Relaxed structures: I41/amd Sn(101) on I4/mmm ZrH2(112)

5 cells of Sn(101) on 6 of ZrH2(112), with [10-1] along [11-1]; the film is strained by +2.0% and +0.2% in the plane and −0.6% along its normal. The learned potential PET-MAD placed the film on the substrate, for up to three pairs of terminations. DFT then relaxed up to 6 Å on each side of the interface, with the rest of the substrate held and the rest of the film rigid, and the same atoms of each slab alone.

The interface (H84Sn50Zr42), relaxed in r2SCAN+rVV10:
176
Lattice="-6.6601 0 0 -3.33 -14.8832 0 0 0 38.4" pbc="T T F"
H -7.472 -13.698 7.277
H -4.142 -13.698 7.277
H -7.47 -11.108 7.276
H -4.14 -11.108 7.276
H -7.472 -8.737 7.277
H -4.142 -8.737 7.277
H -7.47 -6.147 7.276
H -4.14 -6.147 7.276
H -7.472 -3.776 7.277
H -4.142 -3.776 7.277
H -4.14 -1.186 7.276
H -0.81 -1.186 7.276
Zr -5.793 -9.923 7.68
Zr -2.463 -9.923 7.68
Zr -5.793 -4.962 7.68
Zr -2.462 -4.962 7.68
Zr -5.793 -0.001 7.68
Zr -2.462 -0.001 7.68
Zr -7.539 -12.403 8.975
Zr -4.209 -12.403 8.975
Zr -7.539 -7.442 8.975
Zr -4.209 -7.442 8.975
Zr -4.209 -2.481 8.975
Zr -0.879 -2.481 8.975
H -9.2 -13.589 9.114
H -5.87 -13.589 9.114
H -5.87 -11.217 9.112
H -2.54 -11.217 9.112
H -5.87 -8.628 9.114
H -2.54 -8.628 9.114
H -5.87 -6.255 9.112
H -2.54 -6.255 9.112
H -5.87 -3.667 9.114
H -2.54 -3.667 9.114
H -5.87 -1.294 9.112
H -2.54 -1.294 9.112
H -7.653 -13.62 10.71
H -4.323 -13.62 10.71
H -7.654 -11.185 10.711
H -4.324 -11.185 10.711
Zr -5.984 -9.922 10.734
Zr -2.654 -9.922 10.734
H -7.653 -8.659 10.71
H -4.323 -8.659 10.71
H -7.654 -6.224 10.711
H -4.323 -6.224 10.711
Zr -5.985 -4.961 10.734
Zr -2.654 -4.961 10.734
H -4.323 -3.698 10.71
H -0.993 -3.698 10.71
H -4.323 -1.263 10.711
H -0.994 -1.263 10.711
Zr -5.984 0 10.734
Zr -2.654 0 10.734
H -9.442 -13.643 12.362
H -6.112 -13.643 12.362
Zr -7.777 -12.403 12.362
Zr -4.447 -12.403 12.362
H -6.112 -11.162 12.362
H -2.782 -11.162 12.362
H -6.112 -8.682 12.362
H -2.782 -8.682 12.362
Zr -7.777 -7.442 12.362
Zr -4.447 -7.442 12.362
H -6.112 -6.201 12.362
H -2.782 -6.201 12.362
H -6.112 -3.721 12.362
H -2.782 -3.721 12.362
Zr -4.447 -2.481 12.362
Zr -1.117 -2.481 12.362
H -6.112 -1.24 12.362
H -2.782 -1.24 12.362
H -7.877 -13.658 14.022
H -4.545 -13.659 14.022
H -7.874 -11.146 14.022
H -4.546 -11.148 14.022
Zr -6.224 -9.913 14.021
Zr -2.895 -9.914 14.01
Zr -6.212 -4.962 14.025
Zr -2.881 -4.961 14.027
Zr -6.224 -0.009 14.02
Zr -2.895 -0.009 14.01
H -7.875 -8.674 14.052
H -4.545 -8.673 14.052
H -7.866 -6.214 14.061
H -4.534 -6.215 14.061
H -4.535 -3.709 14.06
H -1.206 -3.71 14.06
H -4.544 -1.249 14.052
H -1.213 -1.248 14.052
H -9.596 -13.653 15.71
H -6.265 -13.646 15.694
Zr -7.943 -12.402 15.706
Zr -4.612 -12.405 15.707
H -6.267 -11.154 15.708
H -2.937 -11.159 15.693
H -2.923 -8.697 15.734
H -6.244 -6.202 15.741
H -2.913 -6.199 15.744
H -6.244 -3.721 15.74
H -2.912 -3.724 15.742
H -2.922 -1.226 15.733
H -6.254 -8.71 15.766
Zr -7.919 -7.455 15.777
Zr -4.595 -7.453 15.778
Zr -4.595 -2.469 15.777
Zr -1.259 -2.467 15.774
H -6.253 -1.212 15.765
H -7.95 -13.65 17.262
H -4.62 -13.64 17.283
H -7.957 -11.168 17.282
H -4.626 -11.16 17.264
H -7.944 -8.784 17.332
H -4.632 -8.774 17.347
H -7.896 -6.164 17.325
H -4.576 -6.166 17.323
H -4.576 -3.756 17.321
H -1.234 -3.759 17.319
H -4.626 -1.149 17.344
H -1.278 -1.142 17.334
Zr -6.294 -14.857 17.435
Zr -2.972 -9.951 17.435
Zr -6.229 -4.961 17.431
Zr -9.623 -14.845 17.507
Zr -6.3 -9.965 17.503
Zr -2.897 -4.96 17.462
Sn -2.925 -2.264 19.547
Sn -2.939 -7.659 19.557
Sn -7.799 -13.87 19.837
Sn -4.476 -10.921 19.842
Sn -6.392 -7.788 19.764
Sn -6.354 -2.135 19.762
Sn -4.689 -13.885 19.872
Sn -8.027 -10.904 19.873
Sn -4.526 -4.952 19.942
Sn -1.156 -4.942 19.967
Sn -2.313 -2.042 22.55
Sn -8.539 -13.842 22.616
Sn -5.212 -10.942 22.625
Sn -5.356 -7.951 22.58
Sn -2.313 -7.873 22.556
Sn -5.359 -1.964 22.59
Sn -5.239 -4.956 22.707
Sn -4.823 -14.001 22.793
Sn -8.155 -10.813 22.797
Sn -1.532 -4.966 22.847
Sn -6.959 -13.905 25.146
Sn -3.629 -10.929 25.146
Sn -6.959 -7.952 25.146
Sn -3.629 -4.975 25.146
Sn -6.959 -1.999 25.146
Sn -3.267 -13.904 25.788
Sn -6.597 -10.928 25.788
Sn -3.267 -7.951 25.788
Sn -6.597 -4.975 25.788
Sn -3.267 -1.998 25.788
Sn -5.353 -13.902 28.096
Sn -8.683 -10.925 28.096
Sn -5.353 -7.949 28.096
Sn -2.022 -4.972 28.096
Sn -5.353 -1.996 28.096
Sn -8.404 -13.903 28.482
Sn -5.074 -10.926 28.482
Sn -8.404 -7.95 28.482
Sn -5.074 -4.973 28.482
Sn -1.744 -1.997 28.482
Sn -3.742 -13.908 30.777
Sn -7.072 -10.931 30.777
Sn -3.742 -7.954 30.777
Sn -7.072 -4.978 30.777
Sn -3.742 -2.001 30.777
Sn -6.716 -13.909 31.058
Sn -3.386 -10.932 31.058
Sn -6.716 -7.955 31.058
Sn -3.386 -4.979 31.058
Sn -6.716 -2.002 31.058

The strained slab of I41/amd Sn(101) alone (Sn50), relaxed in r2SCAN+rVV10:
50
Lattice="-6.6601 0 0 -3.33 -14.8832 0 0 0 25.6" pbc="T T F"
Sn -3.501 -13.892 7.331
Sn -6.831 -10.915 7.331
Sn -3.501 -7.938 7.331
Sn -6.831 -4.962 7.331
Sn -3.501 -1.985 7.331
Sn -6.445 -13.897 7.505
Sn -3.115 -10.921 7.505
Sn -6.445 -7.944 7.505
Sn -3.115 -4.968 7.505
Sn -6.445 -1.991 7.505
Sn -8.399 -13.891 9.802
Sn -5.07 -10.914 9.802
Sn -8.4 -7.937 9.802
Sn -5.07 -4.961 9.802
Sn -1.739 -1.984 9.802
Sn -4.807 -13.892 10.266
Sn -8.137 -10.915 10.266
Sn -4.808 -7.938 10.266
Sn -1.477 -4.962 10.266
Sn -4.807 -1.985 10.267
Sn -6.886 -13.895 12.476
Sn -3.556 -10.918 12.476
Sn -6.886 -7.941 12.476
Sn -3.556 -4.965 12.476
Sn -6.886 -1.988 12.476
Sn -3.194 -13.894 13.117
Sn -6.524 -10.917 13.117
Sn -3.194 -7.941 13.117
Sn -6.524 -4.964 13.117
Sn -3.194 -1.987 13.117
Sn -5.279 -13.891 15.425
Sn -8.61 -10.915 15.425
Sn -5.279 -7.938 15.425
Sn -1.95 -4.961 15.425
Sn -5.279 -1.985 15.425
Sn -8.331 -13.892 15.811
Sn -5.001 -10.916 15.811
Sn -8.331 -7.939 15.811
Sn -5.001 -4.963 15.811
Sn -1.671 -1.986 15.811
Sn -3.669 -13.897 18.107
Sn -6.999 -10.92 18.107
Sn -3.669 -7.944 18.107
Sn -6.999 -4.967 18.107
Sn -3.669 -1.99 18.107
Sn -6.643 -13.898 18.387
Sn -3.313 -10.921 18.387
Sn -6.643 -7.944 18.387
Sn -3.313 -4.968 18.387
Sn -6.643 -1.991 18.387
